Relaxed structures: Fm-3m LiI(100) on Cmc21 Ag2GeS3(100)

5 cells of LiI(100) on 2 of Ag2GeS3(100), with [031] along [01-1]; the film is strained by +4.8% and −3.7% in the plane and −0.1% along its normal. The learned potential PET-MAD placed the film on the substrate, for up to three pairs of terminations. DFT then relaxed up to 6 Å on each side of the interface, with the rest of the substrate held and the rest of the film rigid, and the same atoms of each slab alone.

The interface (32 Ag, 16 Ge, 35 I, 35 Li and 48 S atoms), relaxed in r2SCAN+rVV10:
166
Lattice="6.4303 6.995 0 -6.4303 6.995 0 0 0 56" pbc="T T F"
S 0.734 2.043 6.904
S -2.487 4.957 6.899
S 3.943 4.957 6.899
S 0.734 9.038 6.904
Ag -0.207 4.227 7.547
Ag -0.207 11.222 7.547
Ag -3.414 9.761 7.551
Ag 3.017 9.761 7.551
Ge 0.211 1.108 8.785
Ge -3.006 5.888 8.782
Ge 3.424 5.888 8.782
S -5.331 6.005 8.85
S 1.099 6.005 8.85
Ge 0.211 8.103 8.785
S -2.115 7.984 8.856
S 4.315 7.984 8.856
Ag 0.007 4.477 10.634
S -2.469 4.891 10.65
S 3.961 4.891 10.65
Ag -3.212 9.515 10.633
Ag 3.218 9.515 10.633
Ag 0.007 11.472 10.634
S 0.745 2.107 10.651
S 0.745 9.102 10.651
S 0.715 5.635 12.819
S -2.5 8.355 12.819
S 3.93 8.355 12.819
S 0.715 12.63 12.819
Ag -0.008 1.037 12.864
Ag -3.224 5.958 12.864
Ag 3.207 5.958 12.864
Ag -0.008 8.032 12.864
S 1.06 2.51 14.665
S -2.155 4.485 14.665
Ge 0.181 4.618 14.665
Ge -3.034 9.372 14.665
Ge 3.397 9.372 14.665
S 1.06 9.505 14.665
S -2.155 11.48 14.665
Ge 0.181 11.613 14.665
Ag -0.008 1.037 16.467
S 0.715 5.635 16.511
Ag -3.224 5.958 16.467
Ag 3.207 5.958 16.467
Ag -0.008 8.032 16.467
S -2.5 8.355 16.511
S 3.93 8.355 16.511
S 0.715 12.63 16.511
S 0.715 2.138 18.674
Ag -0.008 4.535 18.718
S -2.5 4.857 18.674
S 3.93 4.857 18.674
S 0.715 9.133 18.674
Ag -3.224 9.455 18.718
Ag 3.207 9.455 18.718
Ag -0.008 11.53 18.718
Ge 0.181 1.121 20.52
Ge -3.034 5.874 20.52
Ge 3.397 5.875 20.52
S -5.37 6.007 20.52
S 1.06 6.007 20.52
S -2.155 7.983 20.52
S 4.275 7.983 20.52
Ge 0.181 8.116 20.52
Ag -0.008 4.535 22.322
Ag -3.224 9.455 22.322
Ag 3.207 9.455 22.322
Ag -0.008 11.53 22.322
S 0.715 2.138 22.366
S -2.5 4.857 22.366
S 3.93 4.857 22.366
S 0.715 9.133 22.366
Ag -3.311 6.266 24.381
S 3.927 8.212 24.434
Ag 0.003 0.92 24.513
S 0.864 5.557 24.527
S -2.323 8.511 24.546
Ag 0.131 7.922 24.553
S 0.737 12.518 24.55
Ag 3.372 5.777 24.746
S -2.099 4.358 25.985
S 1.153 2.402 26.285
Ge 0.191 4.459 26.287
Ge 3.467 9.269 26.279
S 1.135 9.442 26.402
Ge -2.937 9.464 26.417
Ge 0.293 11.577 26.474
S -2.059 11.548 26.679
Ag -3.108 6.095 27.456
Ag -0.098 7.629 27.659
Ag 0.063 0.884 28.035
Ag 2.634 6.432 28.106
S -2.431 8.374 28.238
S 4.067 8.378 28.153
S 1.014 12.577 28.246
S 0.498 5.277 28.274
Li -2.716 9.367 30.645
I 0.908 1.503 30.906
Li -0.259 4.275 31.318
I 2.35 5.843 31.256
I -1.632 6.847 31.299
I -0.443 10.972 31.255
Li -4.352 5.428 31.387
I 3.497 9.938 31.365
Li 4.717 7.367 31.516
Li 0.959 8.452 31.553
I -0.303 4.214 34.233
Li 2.286 5.57 34.233
I -4.261 5.651 34.24
Li -1.688 7.083 34.227
I -2.963 9.781 34.237
Li 3.491 9.919 34.244
Li -0.405 11.125 34.154
Li 0.944 1.485 34.343
I 4.845 7.047 34.265
I 0.942 8.397 34.333
I 0.935 1.424 37.23
Li -0.351 4.222 37.23
Li -4.209 5.621 37.23
I 2.221 5.621 37.23
I -1.637 7.02 37.23
Li 4.794 7.02 37.23
Li 0.935 8.419 37.23
Li -2.923 9.818 37.23
I 3.507 9.818 37.23
I -0.351 11.217 37.23
Li 0.935 1.424 40.211
I -0.351 4.222 40.211
I -4.209 5.621 40.211
Li 2.221 5.621 40.211
Li -1.637 7.02 40.211
I 4.794 7.02 40.211
I 0.935 8.419 40.211
I -2.923 9.818 40.211
Li 3.507 9.818 40.211
Li -0.351 11.217 40.211
I 0.935 1.424 43.193
Li -0.351 4.222 43.193
Li -4.209 5.621 43.193
I 2.221 5.621 43.193
I -1.637 7.02 43.193
Li 4.794 7.02 43.193
Li 0.935 8.419 43.193
Li -2.923 9.818 43.193
I 3.507 9.818 43.193
I -0.351 11.217 43.193
I -0.346 4.222 46.102
I -4.204 5.621 46.102
I 4.798 7.02 46.102
I 0.94 8.419 46.102
I -2.918 9.818 46.102
Li 0.946 1.435 46.232
Li 2.232 5.632 46.232
Li -1.627 7.031 46.232
Li 3.518 9.829 46.232
Li -0.34 11.228 46.232
Li -0.349 4.227 48.892
Li -4.207 5.626 48.892
Li 4.795 7.025 48.892
Li 0.937 8.424 48.892
Li -2.921 9.823 48.892
I 0.938 1.419 49.154
I 2.224 5.616 49.154
I -1.634 7.015 49.154
I 3.51 9.813 49.154
I -0.348 11.212 49.154

The strained slab of Fm-3m LiI(100) alone (35 I and 35 Li atoms), relaxed in r2SCAN+rVV10:
70
Lattice="6.4303 6.995 0 -6.4303 6.995 0 0 0 32" pbc="T T F"
I -0.34 11.204 7.047
I 0.942 1.416 7.058
I 2.229 5.628 7.058
I -1.633 7.02 7.052
I 3.52 9.816 7.05
Li -0.4 4.352 7.332
Li -4.271 5.753 7.331
Li 4.755 7.159 7.332
Li 0.887 8.514 7.321
Li -2.955 9.936 7.329
Li 0.92 1.467 9.981
Li 2.237 5.658 9.975
Li -1.627 7.027 9.968
Li 3.496 9.831 9.956
Li -0.352 11.237 9.96
I -0.345 4.219 10.114
I -4.205 5.612 10.112
I 4.803 7.022 10.117
I 0.937 8.411 10.114
I -2.917 9.817 10.116
I 0.937 1.426 13.029
Li -0.349 4.224 13.029
Li -4.207 5.623 13.029
I 2.223 5.623 13.029
I -1.635 7.022 13.029
Li 4.795 7.022 13.029
Li 0.937 8.421 13.029
Li -2.921 9.82 13.029
I 3.509 9.82 13.029
I -0.349 11.219 13.029
Li 0.937 1.426 16.01
I -0.349 4.224 16.01
I -4.207 5.623 16.01
Li 2.223 5.623 16.01
Li -1.635 7.022 16.01
I 4.795 7.022 16.01
I 0.937 8.421 16.01
I -2.921 9.82 16.01
Li 3.509 9.82 16.01
Li -0.349 11.219 16.01
I 0.937 1.426 18.991
Li -0.349 4.224 18.991
Li -4.207 5.623 18.991
I 2.223 5.623 18.991
I -1.635 7.022 18.991
Li 4.795 7.022 18.991
Li 0.937 8.421 18.991
Li -2.921 9.82 18.991
I 3.509 9.82 18.991
I -0.349 11.219 18.991
I -0.345 4.224 21.901
I -4.203 5.623 21.901
I 4.8 7.022 21.901
I 0.941 8.421 21.901
I -2.917 9.82 21.901
Li 0.947 1.437 22.031
Li 2.233 5.634 22.031
Li -1.625 7.033 22.031
Li 3.519 9.831 22.031
Li -0.339 11.23 22.031
Li -0.347 4.229 24.691
Li -4.206 5.628 24.691
Li 4.797 7.027 24.691
Li 0.939 8.427 24.691
Li -2.92 9.825 24.691
I 0.94 1.422 24.953
I 2.226 5.619 24.953
I -1.632 7.018 24.953
I 3.512 9.816 24.953
I -0.346 11.214 24.953
